Relaxed structures: Pnna BiNbO4(010) on P63mc ZnO(11-20)

1 cell of BiNbO4(010) on 1 of ZnO(11-20), with [001] along [0001]; the film is strained by +4.5% and −1.5% in the plane and −1.7% along its normal. The learned potential PET-MAD placed the film on the substrate, for up to three pairs of terminations. DFT then relaxed up to 6 Å on each side of the interface, with the rest of the substrate held and the rest of the film rigid, and the same atoms of each slab alone.

The interface (8 Bi, 8 Nb, 60 O and 28 Zn atoms), relaxed in r2SCAN+rVV10:
104
Lattice="5.2019 0 0 0 5.5981 0 0 0 57.6" pbc="T T F"
O 3.242 0.98 6.693
O 0.642 4.628 6.695
Zn 5.065 0.711 6.938
Zn 2.465 4.895 6.941
O 0.631 1.843 8.314
Zn 2.601 1.911 8.263
Zn 0 3.692 8.262
O 3.232 3.761 8.313
O 3.218 0.95 9.911
Zn 5.193 0.916 9.944
O 0.618 4.651 9.912
Zn 2.592 4.683 9.946
O 0.627 1.866 11.533
Zn 2.603 1.866 11.533
Zn 0.002 3.732 11.533
O 3.228 3.732 11.533
Zn 0.002 0.933 13.149
O 3.228 0.933 13.149
O 0.627 4.665 13.149
Zn 2.603 4.665 13.149
O 0.627 1.866 14.765
Zn 2.603 1.866 14.765
Zn 0.002 3.732 14.765
O 3.228 3.732 14.765
Zn 0.002 0.933 16.381
O 3.228 0.933 16.381
O 0.627 4.665 16.381
Zn 2.603 4.665 16.381
O 0.627 1.866 17.997
Zn 2.603 1.866 17.997
Zn 0.002 3.732 17.997
O 3.228 3.732 17.997
Zn 0.002 0.933 19.613
O 3.228 0.933 19.613
O 0.627 4.665 19.613
Zn 2.603 4.665 19.613
O 0.627 1.866 21.23
Zn 2.603 1.866 21.23
Zn 0.002 3.732 21.23
O 3.228 3.732 21.23
Zn 5.187 0.906 22.796
O 3.217 0.928 22.855
O 0.625 4.652 22.851
Zn 2.601 4.655 22.857
O 0.636 1.857 24.381
Zn 2.604 1.861 24.487
O 3.227 3.729 24.469
Zn 5.198 3.707 24.457
Zn 5.15 0.842 25.875
O 3.208 0.926 26.128
O 0.642 4.621 26.095
Zn 2.623 4.64 26.143
O 0.644 1.79 27.429
Zn 5.188 3.585 27.632
Zn 2.578 1.974 27.723
O 3.302 3.707 27.67
Bi 0.079 0.558 29.181
O 2.137 1.065 29.535
O 0.72 3.971 29.503
O 4.446 1.992 30.778
O 3.89 4.931 30.954
Nb 0.271 3.504 31.313
Nb 2.755 0.712 31.404
O 1.78 2.535 31.926
O 1.234 5.326 31.886
O 3.564 0.95 33.195
O 4.662 3.718 33.154
Bi 0.061 0.095 34.257
Bi 2.976 2.894 34.261
O 4.565 1.986 35.401
O 3.673 4.784 35.399
O 1.533 0.801 36.44
O 1.507 3.6 36.442
Nb 0.217 2.459 37.123
Nb 2.821 5.258 37.125
O 4.138 0.772 37.808
O 4.104 3.571 37.807
O 1.077 1.996 38.85
O 1.959 4.799 38.85
Bi 0.373 0.117 39.99
Bi 2.66 2.912 39.996
O 1.966 1.02 41.131
O 1.07 3.821 41.133
O 4.12 2.22 42.18
O 4.112 5.016 42.183
Nb 2.817 0.555 42.862
Nb 0.217 3.354 42.86
O 1.526 2.233 43.54
O 1.505 5.034 43.542
O 3.675 1.013 44.591
O 4.563 3.808 44.593
Bi 0.061 0.095 45.73
Bi 2.976 2.894 45.734
O 4.608 2.011 46.8
O 3.671 4.816 46.898
O 1.535 0.893 47.876
O 1.401 3.748 47.881
Nb 0.339 2.402 48.531
Nb 2.836 5.316 48.644
O 4.084 0.905 49.232
O 4.018 3.503 49.166
O 1.185 2.177 50.245
O 2.212 4.823 50.402
Bi 2.967 2.953 50.913

The strained slab of Pnna BiNbO4(010) alone (8 Bi, 8 Nb and 32 O atoms), relaxed in r2SCAN+rVV10:
48
Lattice="5.2019 0 0 0 5.5981 0 0 0 35.84" pbc="T T F"
Bi 5.189 0.323 7.062
O 0.827 3.988 7.507
O 1.889 0.972 7.602
O 4.377 1.986 8.527
O 4.08 5.042 8.69
Nb 0.234 3.393 9.19
Nb 2.679 0.684 9.326
O 1.662 2.332 9.93
O 1.486 5.052 9.971
O 4.555 3.781 10.949
O 3.654 1.014 11.042
Bi 0.058 0.106 12.141
Bi 2.973 2.904 12.145
O 4.562 1.996 13.285
O 3.67 4.795 13.284
O 1.53 0.811 14.325
O 1.505 3.61 14.326
Nb 0.214 2.47 15.007
Nb 2.818 5.268 15.01
O 4.135 0.782 15.693
O 4.101 3.581 15.692
O 1.074 2.007 16.734
O 1.956 4.809 16.734
Bi 0.371 0.128 17.875
Bi 2.657 2.923 17.88
O 1.963 1.031 19.016
O 1.067 3.831 19.017
O 4.117 2.231 20.065
O 4.109 5.026 20.067
Nb 2.814 0.565 20.746
Nb 0.214 3.364 20.744
O 1.523 2.243 21.425
O 1.502 5.044 21.426
O 3.673 1.023 22.475
O 4.56 3.819 22.477
Bi 0.058 0.106 23.614
Bi 2.973 2.904 23.618
O 4.605 2.022 24.684
O 3.668 4.826 24.782
O 1.533 0.904 25.76
O 1.398 3.758 25.765
Nb 0.336 2.413 26.415
Nb 2.833 5.326 26.529
O 4.081 0.915 27.116
O 4.015 3.514 27.051
O 1.182 2.188 28.13
O 2.21 4.834 28.286
Bi 2.965 2.963 28.797
